Relaxed structures: Pm-3n V3Sb(110) on Pm-3m SrHg(110)

2 cells of V3Sb(110) on 3 of SrHg(110), with [1-10] along [1-11]; the film is strained by −1.3% and −1.3% in the plane and +1.1% along its normal. The learned potential PET-MAD placed the film on the substrate, for up to three pairs of terminations. DFT then relaxed up to 6 Å on each side of the interface, with the rest of the substrate held and the rest of the film rigid, and the same atoms of each slab alone.

The interface (15 Hg, 16 Sb, 15 Sr and 48 V atoms), relaxed in r2SCAN+rVV10:
94
Lattice="3.9486 5.5842 0 -7.8972 5.5842 0 0 0 40.32" pbc="T T F"
Sr -3.952 5.582 7.003
Sr -0.003 5.582 7.003
Sr 3.945 5.582 7.003
Hg -1.982 2.789 7.179
Hg 1.966 2.789 7.179
Hg -1.982 8.374 7.179
Hg -5.924 5.586 9.771
Hg -1.975 5.586 9.771
Hg 1.973 5.586 9.771
Sr 0 2.791 9.863
Sr -3.949 8.375 9.863
Sr 0 8.375 9.863
Sr 0 0 12.617
Hg -1.974 2.792 12.617
Hg 1.974 2.792 12.617
Sr -3.949 5.584 12.617
Sr 0 5.584 12.617
Hg -1.974 8.376 12.617
Sr -3.965 2.833 15.339
Hg 1.922 5.466 15.323
Hg -1.924 5.588 15.313
Hg -5.897 5.655 15.294
Sr -3.88 8.333 15.32
Sr -0.071 2.782 15.497
Hg -5.898 8.355 17.938
Sr -3.942 10.822 17.975
Sr -3.987 5.583 18.114
Sr 0.13 5.994 18.149
Hg -1.828 8.462 18.503
Hg -0.896 2.534 18.995
V 1.158 4.225 20.325
V -6.375 7.208 20.296
V -3.827 7.98 20.273
V -2.258 4.304 20.406
V 3.129 6.013 21.146
V -0.784 8.795 21.138
V 1.108 7.424 21.151
V -2.744 10.2 21.163
V -4.267 5.924 21.72
V -0.399 3.217 21.815
V -1.333 5.952 21.812
V -5.334 8.752 21.931
Sb -2.828 8.038 22.822
Sb -2.819 3.91 22.939
Sb 1.119 5.277 22.858
Sb -6.747 6.693 22.891
V -0.361 7.356 23.734
V -1.329 1.795 23.765
V -5.29 4.589 23.75
V -4.269 10.194 23.777
V 1.132 3.195 24.619
V -0.833 4.602 24.622
V -2.809 6.002 24.623
V -4.784 7.388 24.619
V -7.273 5.977 25.441
V 1.623 6.002 25.435
V -2.321 8.78 25.419
V -3.323 3.185 25.462
Sb -0.844 2.501 26.363
Sb -4.792 5.293 26.363
Sb -0.844 6.688 26.363
Sb -4.793 9.48 26.363
V -2.328 4.589 27.256
V 0.641 4.6 27.253
V -6.277 7.381 27.256
V -3.308 7.392 27.253
V 3.104 5.991 28.112
V 1.13 7.386 28.113
V -0.845 8.784 28.112
V -2.819 10.178 28.113
V -0.35 3.199 28.97
V -4.299 5.991 28.97
V -1.339 5.991 28.97
V -5.287 8.783 28.97
Sb -2.82 3.895 29.834
Sb 1.131 5.294 29.834
Sb -6.769 6.687 29.834
Sb -2.818 8.086 29.834
V -1.361 1.774 30.772
V -5.309 4.566 30.772
V -0.331 7.418 30.774
V -4.279 10.21 30.774
V 1.131 3.198 31.546
V -0.845 4.593 31.548
V -2.818 5.99 31.546
V -4.794 7.386 31.548
V -3.279 3.244 32.427
V 1.59 5.947 32.428
V -7.228 6.036 32.427
V -2.359 8.739 32.428
Sb -0.832 2.513 33.367
Sb -4.78 5.305 33.367
Sb -0.855 6.673 33.365
Sb -4.804 9.465 33.365

The strained slab of Pm-3n V3Sb(110) alone (16 Sb and 48 V atoms), relaxed in r2SCAN+rVV10:
64
Lattice="3.9486 5.5842 0 -7.8972 5.5842 0 0 0 26.88" pbc="T T F"
V -2.37 4.494 6.92
V 0.736 4.678 6.919
V -6.319 7.286 6.92
V -3.213 7.47 6.919
V 3.131 5.984 7.752
V 1.153 7.377 7.755
V -0.817 8.776 7.752
V -2.795 10.169 7.755
V -0.312 3.21 8.251
V -4.26 6.002 8.251
V -1.323 5.962 8.251
V -5.271 8.754 8.251
Sb -2.77 3.92 9.461
Sb 1.135 5.251 9.461
Sb -6.718 6.713 9.461
Sb -2.813 8.043 9.461
V -1.318 1.785 10.313
V -5.267 4.577 10.313
V -0.317 7.386 10.314
V -4.265 10.178 10.314
V 1.157 3.19 11.195
V -0.817 4.586 11.194
V -2.792 5.982 11.195
V -4.766 7.378 11.194
V -3.3 3.169 12.009
V -7.249 5.961 12.009
V 1.665 6.002 12.009
V -2.283 8.794 12.009
Sb -0.817 2.492 12.92
Sb -4.766 5.284 12.92
Sb -0.817 6.679 12.921
Sb -4.766 9.471 12.921
V -2.301 4.58 13.813
V 0.667 4.591 13.81
V -6.25 7.372 13.813
V -3.281 7.383 13.81
V 3.13 5.982 14.669
V 1.156 7.377 14.67
V -0.818 8.774 14.669
V -2.792 10.169 14.67
V -0.324 3.19 15.527
V -4.272 5.982 15.527
V -1.312 5.982 15.527
V -5.261 8.774 15.527
Sb -2.794 3.886 16.391
Sb 1.157 5.285 16.391
Sb -6.742 6.678 16.391
Sb -2.791 8.077 16.391
V -1.334 1.765 17.329
V -5.283 4.557 17.329
V -0.304 7.409 17.331
V -4.253 10.201 17.331
V 1.158 3.189 18.104
V -0.819 4.584 18.105
V -2.791 5.981 18.104
V -4.767 7.377 18.105
V -3.253 3.235 18.984
V 1.617 5.938 18.985
V -7.201 6.027 18.984
V -2.332 8.73 18.985
Sb -0.805 2.504 19.924
Sb -4.754 5.296 19.924
Sb -0.828 6.664 19.922
Sb -4.777 9.456 19.922

The interface (15 Hg, 16 Sb, 15 Sr and 48 V atoms), relaxed in r2SCAN+rVV10:
94
Lattice="3.9486 5.5842 0 -7.8972 5.5842 0 0 0 40.96" pbc="T T F"
Sr -3.952 5.582 6.766
Sr -0.003 5.582 6.766
Sr 3.945 5.582 6.766
Hg -1.982 2.789 6.942
Hg 1.966 2.789 6.942
Hg -1.982 8.374 6.942
Hg -5.924 5.586 9.534
Hg -1.975 5.586 9.534
Hg 1.973 5.586 9.534
Sr 0 2.791 9.626
Sr -3.949 8.375 9.626
Sr 0 8.375 9.626
Sr 0 0 12.38
Hg -1.974 2.792 12.38
Hg 1.974 2.792 12.38
Sr -3.949 5.584 12.38
Sr 0 5.584 12.38
Hg -1.974 8.376 12.38
Sr -3.954 8.419 14.908
Sr -0.093 2.801 15.102
Hg -5.786 5.637 15.112
Hg -2.01 5.612 15.126
Hg 1.894 5.551 15.197
Sr -0.02 8.354 15.46
Hg -5.853 8.339 17.444
Sr -3.632 10.842 17.778
Hg -1.661 2.18 18.067
Sr -3.567 6.262 18.087
Sr 0.442 5.065 18.998
Hg -2.481 8.544 20.049
Sb -6.438 7.089 20.148
Sb -2.592 4.142 20.188
V -1.055 2.091 21.074
V -4.954 5.046 21.183
V -0.025 7.53 21.21
V -4.259 10.56 21.178
V -2.54 6.288 22.02
V -4.508 7.683 22.041
V 1.368 3.472 22.077
V -0.632 4.854 22.098
V 1.847 6.24 22.585
V -6.982 6.207 22.732
V -3.131 3.47 22.772
V -2.042 9.079 22.754
Sb -0.638 2.701 23.717
Sb -4.532 5.576 23.769
Sb -0.578 6.964 23.775
Sb -4.534 9.777 23.753
V 0.856 4.814 24.629
V -2.06 4.852 24.614
V -6.031 7.674 24.618
V -3.055 7.674 24.604
V -0.584 0.678 25.49
V -2.564 2.075 25.497
V -4.54 3.473 25.48
V -6.512 4.864 25.478
V -0.1 3.458 26.329
V -4.049 6.25 26.329
V -1.08 6.262 26.33
V -5.029 9.054 26.33
Sb -2.565 4.161 27.22
Sb 1.384 5.558 27.22
Sb -6.513 6.953 27.22
Sb -2.565 8.35 27.22
V -1.08 2.073 28.11
V -5.029 4.865 28.11
V -0.1 7.646 28.112
V -4.049 10.439 28.112
V 1.381 3.465 28.938
V -0.588 4.856 28.938
V -2.568 6.257 28.938
V -4.536 7.648 28.938
V -3.057 3.464 29.845
V -7.006 6.256 29.845
V 1.884 6.263 29.815
V -2.064 9.056 29.815
Sb -0.576 2.785 30.666
Sb -4.524 5.577 30.666
Sb -0.607 6.93 30.666
Sb -4.555 9.722 30.666
V 0.867 4.831 31.675
V -3.081 7.623 31.675
V -2.064 4.869 31.771
V -6.013 7.661 31.771
V -0.604 0.675 32.364
V -2.555 2.055 32.362
V -4.552 3.467 32.364
V -6.504 4.847 32.362
V -0.109 3.466 33.209
V -4.058 6.258 33.209
V -1.004 6.378 33.251
V -4.953 9.171 33.251
Sb 1.409 5.6 34.286
Sb -2.539 8.392 34.286

The strained slab of Pm-3n V3Sb(110) alone (16 Sb and 48 V atoms), relaxed in r2SCAN+rVV10:
64
Lattice="3.9486 5.5842 0 -7.8972 5.5842 0 0 0 28" pbc="T T F"
Sb -2.409 4.338 6.895
Sb -6.358 7.13 6.895
V -0.837 2.375 7.949
V -4.786 5.167 7.949
V -0.001 7.771 7.989
V -3.95 10.563 7.989
V 1.476 3.554 8.83
V -0.474 4.935 8.826
V -2.472 6.346 8.83
V -4.422 7.727 8.826
V 2.001 6.36 9.409
V -1.948 9.152 9.409
V -2.982 3.507 9.495
V -6.93 6.299 9.495
Sb -0.503 2.825 10.547
Sb -4.452 5.617 10.547
Sb -0.477 7.045 10.535
Sb -4.426 9.838 10.535
V 0.991 4.936 11.406
V -1.96 4.954 11.415
V -5.909 7.746 11.415
V -2.957 7.728 11.406
V -0.488 0.746 12.261
V -2.467 2.144 12.262
V -4.436 3.538 12.261
V -6.416 4.936 12.262
V -0.002 3.53 13.108
V -3.95 6.322 13.108
V -0.982 6.335 13.11
V -4.931 9.127 13.11
Sb -2.466 4.234 14
Sb 1.482 5.631 14
Sb -6.415 7.026 14
Sb -2.466 8.423 14
V -0.982 2.146 14.89
V -4.93 4.938 14.89
V -0.002 7.719 14.892
V -3.95 10.511 14.892
V 1.479 3.538 15.718
V -0.489 4.929 15.718
V -2.47 6.33 15.718
V -4.438 7.721 15.718
V -2.959 3.537 16.624
V -6.908 6.329 16.624
V 1.983 6.336 16.594
V -1.966 9.129 16.594
Sb -0.477 2.857 17.445
Sb -4.426 5.65 17.445
Sb -0.508 7.003 17.446
Sb -4.457 9.795 17.446
V 0.966 4.904 18.455
V -2.983 7.696 18.455
V -1.966 4.942 18.55
V -5.914 7.734 18.55
V -0.505 0.748 19.144
V -2.457 2.128 19.142
V -4.454 3.54 19.144
V -6.406 4.92 19.142
V -0.011 3.539 19.988
V -3.959 6.331 19.988
V -0.905 6.451 20.031
V -4.854 9.243 20.031
Sb 1.508 5.673 21.065
Sb -2.441 8.465 21.065

The interface (15 Hg, 16 Sb, 15 Sr and 48 V atoms), relaxed in r2SCAN+rVV10:
94
Lattice="3.9486 5.5842 0 -7.8972 5.5842 0 0 0 40.32" pbc="T T F"
Sr -3.952 5.582 6.805
Sr -0.003 5.582 6.805
Sr 3.945 5.582 6.805
Hg -1.982 2.789 6.981
Hg 1.966 2.789 6.981
Hg -1.982 8.374 6.981
Hg -5.924 5.586 9.573
Hg -1.975 5.586 9.573
Hg 1.973 5.586 9.573
Sr 0 2.791 9.665
Sr -3.949 8.375 9.665
Sr 0 8.375 9.665
Sr 0 0 12.418
Hg -1.974 2.792 12.418
Hg 1.974 2.792 12.418
Sr -3.949 5.584 12.418
Sr 0 5.584 12.418
Hg -1.974 8.376 12.418
Sr -3.93 2.833 15.143
Sr -0.032 2.771 15.138
Sr -3.941 8.391 15.1
Hg -5.922 5.602 15.23
Hg -1.975 5.623 15.182
Hg 1.972 5.563 15.197
Hg 1.973 2.88 17.605
Hg -1.963 8.347 17.642
Hg -2.009 2.831 17.864
Sr -0.001 5.603 17.998
Sr -7.805 5.628 18.233
Sr -4.074 5.625 18.231
Sb -5.916 7.742 20.491
Sb -2.018 9.23 20.498
Sb -1.957 4.926 20.577
Sb 1.93 6.464 20.568
V 0.484 4.193 21.526
V -3.47 7.039 21.532
V -0.508 7.201 21.519
V -4.468 9.932 21.537
V -5.941 5.697 22.347
V -0.01 1.521 22.357
V -1.992 2.901 22.424
V -3.973 4.288 22.358
V -5.424 8.514 23.128
V -2.511 8.462 23.129
V -1.475 5.73 23.154
V 1.44 5.665 23.154
Sb -0.013 3.603 24.107
Sb -3.97 6.386 24.094
Sb -0.025 7.791 24.106
Sb -3.964 10.591 24.094
V -1.503 1.51 24.971
V -5.453 4.3 24.972
V -2.482 4.299 24.97
V -6.429 7.093 24.972
V 1.959 4.303 25.824
V -0.019 5.697 25.829
V -1.996 7.091 25.823
V -3.967 8.489 25.825
V -3.477 2.899 26.683
V -0.509 2.911 26.685
V -7.426 5.691 26.683
V -4.457 5.703 26.685
Sb -1.993 4.999 27.575
Sb 1.955 6.395 27.575
Sb -5.942 7.791 27.575
Sb -1.993 9.187 27.575
V 0.471 4.296 28.467
V -3.477 7.088 28.467
V -0.508 7.099 28.465
V -4.457 9.891 28.465
V -0.019 1.508 29.279
V -1.993 2.904 29.278
V -3.968 4.3 29.279
V -5.942 5.697 29.278
V -1.496 5.699 30.195
V 1.459 5.693 30.194
V -5.445 8.492 30.195
V -2.49 8.485 30.194
Sb -0.041 3.569 31.011
Sb -3.989 6.361 31.011
Sb 0.003 7.822 31.01
Sb -3.946 10.614 31.01
V -1.492 1.522 32.136
V -5.44 4.314 32.136
V -2.496 4.289 32.137
V -6.445 7.082 32.137
V 1.956 4.301 32.705
V -0.025 5.695 32.703
V -1.993 7.093 32.705
V -3.974 8.487 32.703
V -3.512 2.86 33.554
V -0.48 2.942 33.555
V -7.46 5.652 33.554
V -4.428 5.734 33.555

The strained slab of Pm-3n V3Sb(110) alone (16 Sb and 48 V atoms), relaxed in r2SCAN+rVV10:
64
Lattice="3.9486 5.5842 0 -7.8972 5.5842 0 0 0 26.88" pbc="T T F"
Sb -1.992 5.004 6.935
Sb 1.958 6.401 6.935
Sb -5.941 7.796 6.935
Sb -1.991 9.193 6.935
V 0.411 4.215 7.859
V -3.537 7.008 7.859
V -0.446 7.19 7.859
V -4.395 9.982 7.859
V -0.018 1.516 8.773
V -1.992 2.911 8.773
V -3.966 4.308 8.773
V -5.941 5.703 8.773
V -1.467 5.748 9.53
V 1.431 5.659 9.53
V -5.416 8.54 9.53
V -2.518 8.451 9.53
Sb -0.016 3.613 10.478
Sb -3.964 6.405 10.478
Sb -0.021 7.794 10.477
Sb -3.969 10.586 10.477
V -1.492 1.524 11.332
V -5.441 4.316 11.332
V -2.492 4.299 11.332
V -6.441 7.091 11.332
V 1.956 4.308 12.197
V -0.018 5.704 12.197
V -1.992 7.1 12.197
V -3.967 8.496 12.197
V -3.477 2.905 13.057
V -0.508 2.918 13.059
V -7.425 5.697 13.057
V -4.457 5.71 13.059
Sb -1.992 5.006 13.949
Sb 1.956 6.401 13.949
Sb -5.941 7.798 13.949
Sb -1.993 9.193 13.949
V 0.472 4.302 14.841
V -3.477 7.095 14.841
V -0.508 7.105 14.839
V -4.457 9.898 14.839
V -0.019 1.514 15.653
V -1.992 2.911 15.652
V -3.967 4.306 15.653
V -5.941 5.703 15.652
V -1.496 5.706 16.569
V 1.46 5.7 16.568
V -5.444 8.498 16.569
V -2.489 8.492 16.568
Sb -0.04 3.576 17.385
Sb -3.988 6.368 17.385
Sb 0.004 7.829 17.384
Sb -3.945 10.621 17.384
V -1.491 1.528 18.51
V -5.44 4.32 18.51
V -2.495 4.296 18.511
V -6.444 7.088 18.511
V 1.957 4.307 19.079
V -0.024 5.701 19.077
V -1.992 7.099 19.079
V -3.973 8.493 19.077
V -3.511 2.867 19.928
V -0.479 2.948 19.929
V -7.46 5.659 19.928
V -4.428 5.74 19.929
